Relaxed surfaces of TlBr2Cl (Pnna)

Miller indices refer to the conventional cell with roughly a = 6.9 Å, b = 6.5 Å, c = 11.8 Å. A slab's termination, or an adsorbate's site, needn't be the most stable one. Unless it was free, the lattice is the bulk crystal's, which may come from another functional.

A (101) slab (24 Br, 12 Cl and 12 Tl atoms), relaxed in r2SCAN+rVV10:
48
Lattice="6.2336 0 0 0 13.2766 0 0 0 31.5994" pbc="T T F"
Br 4.273 2.621 6.996
Br 5.078 9.26 6.996
Cl 1.503 1.177 8.959
Cl 1.614 7.815 8.959
Br 4.681 5.756 9.128
Br 4.67 12.395 9.128
Tl 3.308 3.162 9.241
Tl 6.043 9.801 9.241
Br 1.536 4.387 10.73
Br 1.581 11.025 10.73
Tl 0.072 0.203 10.883
Tl 3.045 6.842 10.883
Cl 4.72 2.347 11.21
Cl 4.63 8.985 11.21
Br 1.612 1.107 12.844
Br 1.504 7.745 12.844
Br 4.6 5.555 12.958
Br 4.75 12.193 12.958
Cl 1.52 4.404 14.747
Cl 1.596 11.042 14.747
Br 4.674 2.275 14.88
Tl 3.092 6.52 14.913
Br 4.677 8.913 14.88
Tl 0.025 13.158 14.913
Br 1.56 1.087 16.719
Tl 6.209 3.48 16.687
Br 1.557 7.725 16.719
Tl 3.141 10.119 16.687
Cl 4.637 5.596 16.852
Cl 4.713 12.235 16.852
Br 1.484 4.445 18.641
Br 1.633 11.084 18.641
Br 4.621 2.255 18.755
Br 4.729 8.894 18.755
Cl 1.513 1.015 20.389
Cl 1.604 7.654 20.389
Tl 6.161 3.159 20.716
Tl 3.189 9.797 20.716
Br 4.653 5.613 20.869
Br 4.698 12.252 20.869
Tl 2.926 0.2 22.359
Tl 0.191 6.838 22.359
Br 1.564 4.244 22.471
Br 1.553 10.882 22.471
Cl 4.731 2.185 22.641
Cl 4.619 8.823 22.641
Br 1.961 0.741 24.603
Br 1.156 7.379 24.603

A (101) slab (24 Br, 12 Cl and 12 Tl atoms), relaxed in r2SCAN+rVV10 with the first 16 atoms held:
48
Lattice="6.2336 0 0 0 13.2766 0 0 0 29.9383" pbc="T T F"
Tl 0 0.108 12.974
Br 1.56 4.36 13.012
Tl 3.117 6.746 12.974
Br 1.556 10.998 13.012
Cl 4.675 2.239 13.115
Cl 4.675 8.878 13.115
Br 1.556 1.103 14.909
Br 1.56 7.742 14.909
Br 4.673 5.535 15.03
Br 4.677 12.173 15.03
Cl 1.558 4.399 16.823
Cl 1.558 11.037 16.823
Br 4.677 2.278 16.926
Br 4.673 8.916 16.926
Tl 3.117 6.53 16.965
Tl 0 13.169 16.965
Cl 3.941 4.476 6.023
Cl 5.41 11.114 6.023
Br 1.244 0.967 6.741
Br 1.873 7.606 6.741
Tl 2.649 2.952 7.321
Tl 0.468 9.59 7.321
Br 4.542 2.096 9.179
Br 1.458 4.422 9.207
Br 4.809 8.734 9.179
Br 1.659 11.061 9.207
Cl 1.528 1.05 11.038
Cl 1.589 7.688 11.038
Br 4.67 5.53 11.149
Br 4.681 12.168 11.149
Tl 3.098 3.174 11.183
Tl 0.018 9.812 11.183
Br 1.553 1.108 18.789
Tl 6.215 3.465 18.755
Br 1.564 7.746 18.789
Tl 3.135 10.103 18.755
Cl 4.645 5.589 18.9
Cl 4.705 12.227 18.9
Br 4.575 2.216 20.731
Br 4.776 8.854 20.731
Br 1.425 4.542 20.759
Br 1.692 11.18 20.759
Tl 5.766 3.687 22.617
Tl 3.585 10.325 22.617
Br 4.361 5.671 23.197
Br 4.989 12.309 23.197
Cl 0.824 2.163 23.915
Cl 2.293 8.801 23.915

A (100) slab (16 Br, 8 Cl and 8 Tl atoms), relaxed in r2SCAN+rVV10:
32
Lattice="6.2336 0 0 0 11.473 0 0 0 28.768" pbc="T T F"
Br 4.954 0.623 7.298
Br 4.397 5.114 7.298
Cl 1.558 2.868 8.143
Tl 6.155 1.241 9.408
Tl 3.196 4.495 9.408
Br 4.673 6.769 10.638
Br 4.678 10.441 10.638
Cl 4.675 2.868 10.787
Br 1.584 0.899 11.369
Br 1.532 4.837 11.369
Cl 1.558 8.605 11.515
Tl 3.154 6.915 12.749
Tl 6.197 10.295 12.749
Br 4.671 0.969 13.934
Br 4.68 4.767 13.934
Cl 4.675 8.605 14.084
Cl 1.558 2.868 14.684
Br 1.554 6.706 14.834
Br 1.563 10.504 14.834
Tl 0.037 1.178 16.019
Tl 3.08 4.558 16.019
Cl 4.675 2.868 17.253
Br 4.701 6.636 17.399
Br 4.649 10.574 17.399
Cl 1.558 8.605 17.981
Br 1.556 1.032 18.13
Br 1.561 4.704 18.13
Tl 3.038 6.978 19.36
Tl 0.079 10.232 19.36
Cl 4.675 8.605 20.625
Br 1.837 6.359 21.47
Br 1.28 10.85 21.47

A (102) slab (24 Br, 12 Cl and 12 Tl atoms), relaxed in r2SCAN+rVV10:
48
Lattice="6.2336 0 0 0 17.6119 0 0 0 30.9715" pbc="T T F"
Br 4.334 1.924 7.052
Tl 2.839 2.312 9.012
Cl 1.398 0.161 9.073
Br 4.943 12.099 9.117
Br 1.281 4.091 9.823
Br 4.602 15.776 9.895
Cl 4.469 1.97 11.01
Tl 6.103 13.227 11.018
Tl 6.038 17.467 11.178
Cl 1.626 11.24 11.309
Br 4.637 5.657 11.459
Br 1.513 14.991 11.879
Br 4.745 9.352 12.266
Br 1.403 1.125 12.785
Cl 4.636 13.125 13.125
Tl 3.391 6.808 13.303
Tl 3.098 10.961 13.442
Cl 1.62 4.801 13.6
Br 4.537 16.731 13.649
Br 1.6 8.47 14.144
Br 4.657 2.98 14.517
Br 1.553 12.311 15.033
Tl 6.047 0.552 15.228
Cl 4.821 6.67 15.424
Cl 1.412 16.011 15.548
Tl 0.186 4.517 15.744
Br 4.68 10.37 15.939
Br 1.577 2.089 16.454
Br 4.634 14.211 16.828
Br 1.697 5.95 17.322
Cl 4.613 0.268 17.371
Tl 3.136 11.72 17.53
Tl 2.843 15.873 17.668
Cl 1.598 9.556 17.847
Br 4.83 3.944 18.186
Br 1.488 13.329 18.705
Br 4.721 7.689 19.092
Br 1.597 17.024 19.512
Cl 4.607 11.441 19.662
Tl 0.196 5.214 19.793
Cl 1.765 3.099 19.962
Tl 0.13 9.454 19.954
Br 4.952 0.978 21.148
Br 1.631 6.905 21.077
Cl 4.836 4.908 21.898
Br 1.291 10.582 21.855
Tl 3.394 2.757 21.96
Br 1.9 3.145 23.92

A (001) slab (8 Br, 4 Cl and 4 Tl atoms), relaxed in r2SCAN+rVV10:
16
Lattice="6.2336 0 0 0 6.6811 0 0 0 23.9053" pbc="T T F"
Br 1.665 0.176 6.696
Br 4.569 3.164 6.696
Tl 3.117 5.011 7.543
Cl 1.527 3.705 9.128
Cl 4.707 6.316 9.128
Br 1.56 0.467 10.939
Br 4.674 2.874 10.939
Tl 0 5.011 10.854
Br 1.56 3.807 12.966
Br 4.674 6.214 12.966
Tl 0 1.67 13.052
Cl 1.527 0.365 14.777
Cl 4.707 2.976 14.777
Tl 3.117 1.67 16.363
Br 1.665 3.517 17.209
Br 4.569 6.505 17.209

A (010) slab (24 Br, 12 Cl and 12 Tl atoms), relaxed in r2SCAN+rVV10:
48
Lattice="6.6811 0 0 0 11.473 0 0 0 33.1009" pbc="T T F"
Br 6.492 0.885 7.15
Cl 3.192 3.076 7.11
Br 3.304 10.508 7.237
Tl 1.946 1.545 8.486
Tl 5.069 10.617 9.116
Br 0.64 10.31 10.213
Cl 0.469 2.778 10.293
Br 3.71 4.79 10.284
Br 0.36 6.622 10.27
Cl 3.79 8.597 10.333
Br 3.731 1.068 10.475
Tl 1.56 4.617 11.861
Tl 4.902 6.804 11.887
Br 6.114 0.901 13.401
Br 6.06 4.691 13.408
Br 2.716 6.68 13.438
Br 2.765 10.431 13.444
Cl 2.765 2.861 13.456
Cl 6.126 8.533 13.46
Tl 1.595 1.054 14.979
Tl 4.938 10.322 15.002
Br 3.77 0.935 16.538
Cl 0.397 2.817 16.536
Br 0.434 10.447 16.545
Br 3.775 4.711 16.556
Br 0.43 6.672 16.562
Cl 3.738 8.554 16.565
Tl 1.597 4.585 18.099
Tl 4.936 6.791 18.122
Cl 2.785 2.797 19.641
Cl 6.105 8.597 19.645
Br 6.057 0.943 19.663
Br 6.105 4.694 19.657
Br 2.774 6.637 19.7
Br 2.72 10.427 19.693
Tl 1.562 1.068 21.214
Tl 4.9 10.354 21.24
Br 0.39 6.805 22.626
Br 3.701 0.885 22.831
Cl 0.45 2.86 22.768
Cl 3.809 8.515 22.807
Br 0.369 10.527 22.817
Br 3.981 4.574 22.887
Tl 1.728 4.881 23.985
Tl 5.286 7.282 24.615
Br 6.645 4.771 25.864
Br 3.151 6.621 25.951
Cl 6.533 8.812 25.991

A (112) slab (32 Br, 16 Cl and 16 Tl atoms), relaxed in r2SCAN+rVV10 with the first 28 atoms held:
64
Lattice="9.1376 0 0 -0.6324 14.6535 0 0 0 29.9505" pbc="T T F"
Cl 4.968 1.5 12.045
Cl 1.095 1.097 12.553
Br 6.759 13.273 12.641
Tl 0.589 5.821 12.982
Tl 0.273 13.148 12.982
Br 0.064 10.315 13.201
Br 2.923 12.845 13.181
Tl 3.031 2.685 13.4
Tl 2.715 10.012 13.4
Br 5.366 9.886 13.741
Cl 2.525 7.409 13.829
Cl 7.79 7.006 14.337
Br 4.947 4.527 14.428
Br 7.389 1.569 14.988
Br 1.116 4.102 14.963
Br 3.559 1.144 15.523
Cl 0.083 13.318 15.613
Cl 5.347 12.915 16.121
Br 2.507 10.438 16.21
Tl 5.474 2.986 16.55
Tl 5.158 10.313 16.55
Br 7.808 10.009 16.749
Br 4.949 7.48 16.77
Tl 7.6 7.176 16.969
Tl 7.284 14.503 16.969
Br 1.113 7.051 17.309
Cl 7.41 4.574 17.398
Cl 3.537 4.17 17.906
Br 3.776 9.217 7.274
Cl 7.108 12.053 7.427
Br 6.991 7.164 7.946
Br 2.773 1.444 8.42
Cl 5.426 3.913 8.869
Br 7.638 1.029 9.255
Tl 5.002 8.977 9.424
Tl 5.037 1.243 9.477
Tl 6.986 12.826 9.73
Br 4.289 13.074 9.725
Tl 6.968 5.6 10.032
Br 0.5 12.825 10.195
Cl 6.865 10.146 10.534
Br 0.082 7.252 10.83
Cl 2.869 9.835 10.801
Br 5.041 6.996 11.298
Br 2.485 4.333 11.392
Br 7.82 3.92 11.852
Br 0.685 1.751 18.098
Br 6.02 1.338 18.558
Br 2.831 13.329 18.653
Cl 5.004 10.489 19.149
Br 7.79 13.072 19.12
Cl 1.008 10.178 19.417
Br 7.373 7.499 19.756
Tl 1.537 0.07 19.919
Br 3.583 7.25 20.226
Tl 0.887 7.498 20.221
Tl 3.468 4.428 20.473
Tl 2.871 11.347 20.526
Br 0.868 4.642 20.695
Cl 3.079 1.757 21.082
Br 5.732 4.227 21.531
Br 0.882 13.16 22.004
Cl 0.764 8.271 22.523
Br 4.097 11.107 22.677

A (111) slab (24 Br, 12 Cl and 12 Tl atoms), relaxed in r2SCAN+rVV10 with the first 20 atoms held:
48
Lattice="9.1376 0 0 4.2526 12.3452 0 0 0 26.5045" pbc="T T F"
Cl 2.525 5.73 10.833
Cl 9.221 11.903 10.833
Cl 7.79 5.491 11.436
Cl 5.347 11.663 11.436
Tl 3.031 1.083 11.788
Br 4.947 3.144 12.239
Br 11.644 9.318 12.236
Tl 5.158 9.296 12.598
Br 1.116 2.892 12.874
Br 7.808 9.063 12.877
Br 7.389 0.474 13.631
Br 4.949 6.648 13.628
Tl 7.6 6.415 13.906
Br 3.559 0.222 14.265
Br 10.251 6.393 14.268
Tl 5.474 2.282 14.716
Cl 7.41 4.047 15.069
Cl 4.968 10.22 15.069
Cl 3.537 3.808 15.672
Cl 10.232 9.98 15.672
Cl 5.773 0.727 6.72
Br 11.083 7.833 7.036
Tl 8.721 1.368 7.231
Cl 4.422 4.87 7.549
Br 7.814 9.861 7.854
Br 9.404 4.667 8.027
Tl 9.856 11.213 8.377
Br 12.372 10.884 8.748
Tl 3.446 6.919 8.829
Br 5.973 3.532 8.905
Br 2.439 2.005 9.356
Br 5.57 7.953 9.839
Br 7.553 2 10.1
Tl 9.672 3.963 10.502
Tl 12.223 11.747 16.003
Br 0.952 1.366 16.404
Br 7.188 7.757 16.665
Br 6.066 1.361 17.148
Br 6.785 12.179 17.6
Tl 9.311 8.792 17.676
Br 9.523 4.827 17.756
Tl 2.901 4.497 18.128
Br 12.491 11.044 18.477
Br 4.944 5.85 18.65
Cl 8.336 10.841 18.955
Tl 8.922 1.998 19.274
Br 10.812 7.878 19.469
Cl 2.732 2.638 19.784

A (110) slab (24 Br, 12 Cl and 12 Tl atoms), relaxed in r2SCAN+rVV10 with the first 16 atoms held:
48
Lattice="9.1376 0 0 0 11.473 0 0 0 26.4838" pbc="T T F"
Cl 3.158 2.868 11.778
Br 3.139 6.72 11.758
Br 3.137 10.489 11.761
Tl 1.221 1.098 12.102
Tl 5.79 6.834 12.102
Cl 8.422 2.868 12.427
Br 8.441 6.72 12.447
Br 8.444 10.489 12.444
Br 5.579 0.984 14.04
Br 5.582 4.753 14.037
Cl 5.6 8.605 14.057
Tl 8.233 4.639 14.381
Tl 3.664 10.376 14.381
Br 1.748 0.984 14.723
Br 1.746 4.753 14.726
Cl 1.727 8.605 14.706
Br 8.283 6.736 6.082
Cl 6.848 2.724 6.676
Br 3.617 10.839 7.087
Br 7.508 10.432 7.274
Tl 5.363 1.097 7.56
Br 3.396 6.736 7.768
Cl 3.344 2.964 7.931
Tl 0.785 6.861 7.946
Br 0.721 0.991 9.501
Br 0.585 4.729 9.558
Cl 0.753 8.692 9.646
Tl 3.352 4.641 9.831
Tl 7.803 10.504 9.867
Br 6.016 4.835 10.077
Cl 5.993 8.571 10.139
Br 5.934 1.034 10.217
Cl 8.03 2.902 16.345
Br 8.089 10.439 16.266
Br 8.007 6.638 16.406
Tl 6.219 0.97 16.617
Tl 1.533 6.832 16.653
Cl 4.132 2.781 16.838
Br 4.3 6.744 16.926
Br 4.164 10.482 16.983
Tl 4.1 4.612 18.538
Cl 1.541 8.509 18.553
Br 1.489 4.737 18.716
Tl 8.66 10.376 18.924
Br 6.515 1.041 19.21
Br 1.268 0.634 19.397
Cl 7.174 8.749 19.808
Br 5.74 4.737 20.401

A (011) slab (24 Br, 12 Cl and 12 Tl atoms), relaxed in r2SCAN+rVV10 with the first 18 atoms held:
48
Lattice="6.6811 0 0 0 13.0571 0 0 0 30.8321" pbc="T T F"
Cl 0.476 1.776 12.677
Cl 6.206 8.305 12.677
Br 3.843 3.431 13.579
Br 2.838 9.96 13.579
Br 0.503 5.16 14.518
Br 6.178 11.689 14.518
Tl 1.67 2.588 14.892
Tl 5.011 9.117 14.892
Cl 2.865 0.288 15.416
Cl 3.816 6.817 15.416
Tl 5.011 4.517 15.94
Tl 1.67 11.045 15.94
Br 6.178 1.945 16.314
Br 0.503 8.474 16.314
Br 2.838 3.674 17.253
Br 3.843 10.203 17.253
Cl 6.206 5.329 18.155
Cl 0.476 11.857 18.155
Cl 5.933 11.054 7.245
Br 2.703 12.959 8.05
Br 3.579 6.414 8.178
Br 0.391 8.01 8.934
Br 6.146 1.648 9
Tl 4.992 12.099 9.219
Tl 1.649 5.638 9.842
Cl 2.713 3.298 9.898
Cl 3.661 9.793 10.041
Tl 1.586 0.842 10.424
Tl 4.92 7.637 10.462
Br 5.982 4.935 10.792
Br 0.388 11.448 10.908
Br 3.848 0.132 11.638
Br 2.845 6.7 12.001
Br 3.836 0.405 18.831
Br 2.833 6.974 19.194
Br 6.294 8.714 19.924
Br 0.699 2.17 20.04
Tl 5.095 6.263 20.408
Tl 1.761 12.525 20.37
Cl 3.02 10.37 20.791
Cl 3.969 3.807 20.934
Tl 5.032 1.467 20.99
Tl 1.689 8.064 21.613
Br 0.535 5.457 21.832
Br 6.29 12.153 21.898
Br 3.102 0.692 22.654
Br 3.978 7.203 22.782
Cl 0.748 9.108 23.587

A (101) slab (32 Br, 16 Cl and 16 Tl atoms), relaxed in r2SCAN+rVV10 with the first 24 atoms held:
64
Lattice="6.2336 0 0 0 13.2766 0 0 0 37.3729" pbc="T T F"
Br 4.677 2.278 14.87
Tl 3.117 6.53 14.909
Br 4.673 8.916 14.87
Tl 0 13.169 14.909
Br 1.556 1.084 16.729
Tl 0 3.47 16.691
Br 1.56 7.722 16.729
Tl 3.117 10.108 16.691
Cl 4.675 5.601 16.832
Cl 4.675 12.24 16.832
Br 1.556 4.465 18.626
Br 1.56 11.104 18.626
Br 4.677 2.259 18.747
Br 4.673 8.897 18.747
Cl 1.558 1.123 20.541
Cl 1.558 7.761 20.541
Br 4.677 5.64 20.644
Br 4.673 12.279 20.644
Tl 0 3.254 20.682
Tl 3.117 9.892 20.682
Tl 3.117 0.194 22.464
Br 1.556 4.446 22.503
Tl 0 6.832 22.464
Br 1.56 11.084 22.503
Br 4.278 2.621 6.995
Br 5.073 9.259 6.995
Cl 1.503 1.179 8.953
Cl 1.614 7.817 8.953
Br 4.679 5.758 9.128
Br 4.672 12.397 9.128
Tl 3.307 3.162 9.238
Tl 6.044 9.8 9.238
Br 1.535 4.388 10.727
Br 1.581 11.027 10.727
Tl 0.075 0.205 10.881
Tl 3.042 6.843 10.881
Cl 4.718 2.344 11.208
Cl 4.632 8.983 11.208
Br 1.611 1.102 12.846
Br 1.506 7.741 12.846
Br 4.6 5.538 12.945
Br 4.751 12.176 12.945
Cl 1.535 4.411 14.765
Cl 1.582 11.049 14.765
Cl 4.699 2.313 22.608
Cl 4.652 8.951 22.608
Br 1.634 1.186 24.427
Br 1.483 7.825 24.427
Br 4.623 5.622 24.527
Br 4.728 12.26 24.527
Cl 1.516 4.38 26.165
Cl 1.601 11.018 26.165
Tl 6.159 6.519 26.492
Tl 3.191 13.157 26.492
Br 4.698 2.336 26.646
Br 4.652 8.974 26.646
Tl 2.927 3.563 28.135
Tl 0.19 10.201 28.135
Br 1.555 0.966 28.245
Br 1.562 7.604 28.245
Cl 4.731 5.545 28.42
Cl 4.619 12.183 28.42
Br 1.956 4.103 30.378
Br 1.161 10.741 30.378
